Relaxed structures from a DFT study of gaseous (CF3)2CO; name: hexafluoroacetone

They can include metastable forms and fragments. An ion may have rearranged or come apart. Learned potentials proposed many of the starting structures.

The neutral form of the molecule with SMILES FC(F)(F)C(=O)C(F)(F)F (3 C, 6 F and 1 O atoms, singlet), relaxed in ωB97X-D3(BJ):
10
pbc="F F F"
F 2.338 -0.483 -0.554
C 1.268 0.26 -0.305
F 1.436 0.887 0.864
F 1.147 1.18 -1.269
C -0.01 -0.625 -0.274
O -0.028 -1.715 -0.746
C -1.264 -0.011 0.412
F -2.36 -0.64 0.013
F -1.378 1.289 0.12
F -1.149 -0.141 1.739

The cation of the molecule with SMILES FC(F)(F)C(=O)C(F)(F)F (3 C, 6 F and 1 O atoms, charge +1, doublet), relaxed in ωB97X-D3(BJ):
10
pbc="F F F"
F 1.214 1.242 0.715
C 1.429 0.234 -0.076
F 2.418 -0.508 0.302
F 1.486 0.569 -1.331
C 0.023 -0.754 0.024
O 0.064 -1.905 0.063
C -1.44 0.143 0.064
F -1.531 0.539 1.299
F -1.285 1.121 -0.778
F -2.376 -0.681 -0.282

The anion of the molecule with SMILES FC(F)(F)C(=O)C(F)(F)F (3 C, 6 F and 1 O atoms, charge -1, doublet), relaxed in ωB97X-D3(BJ):
10
pbc="F F F"
F 1.508 1.281 0.585
C 1.273 0.126 -0.137
F 2.364 -0.639 0.044
F 1.336 0.564 -1.444
C 0.028 -0.606 0.224
O 0.053 -1.802 0.68
C -1.271 0.087 0.055
F -2.004 0.175 1.212
F -1.159 1.36 -0.407
F -2.129 -0.545 -0.812

The neutral form of the molecule with SMILES O=C([C](F)F)C(F)(F)F (3 C, 5 F and 1 O atoms, doublet), relaxed in ωB97X-D3(BJ):
9
pbc="F F F"
O 0.114 -1.387 1.258
C 0.158 -0.474 0.444
C 1.379 0.125 0.05
F 2.523 -0.26 0.522
F 1.477 1.101 -0.807
C -1.124 0.091 -0.213
F -1.273 1.394 0.078
F -1.062 -0.024 -1.551
F -2.191 -0.565 0.218

The cation of the molecule with SMILES O=C([C](F)F)C(F)(F)F (3 C, 5 F and 1 O atoms, charge +1, singlet), relaxed in ωB97X-D3(BJ):
9
pbc="F F F"
O 0.163 -1 -1.574
C 0.072 -0.374 -0.583
C 1.433 -0.106 0.191
F 1.526 0.541 1.245
F 2.484 -0.562 -0.275
C -1.184 0.244 0.096
F -1.263 -0.271 1.323
F -2.25 -0.03 -0.602
F -0.982 1.558 0.181

The anion of the molecule with SMILES O=C([C](F)F)C(F)(F)F (3 C, 5 F and 1 O atoms, charge -1, singlet), relaxed in ωB97X-D3(BJ):
9
pbc="F F F"
O 0.047 -1.496 1.235
C 0.197 -0.507 0.45
C 1.338 0.116 0.087
F 2.572 -0.236 0.509
F 1.446 1.16 -0.781
C -1.072 0.091 -0.206
F -1.241 1.424 0.018
F -1.1 -0.052 -1.562
F -2.187 -0.502 0.249
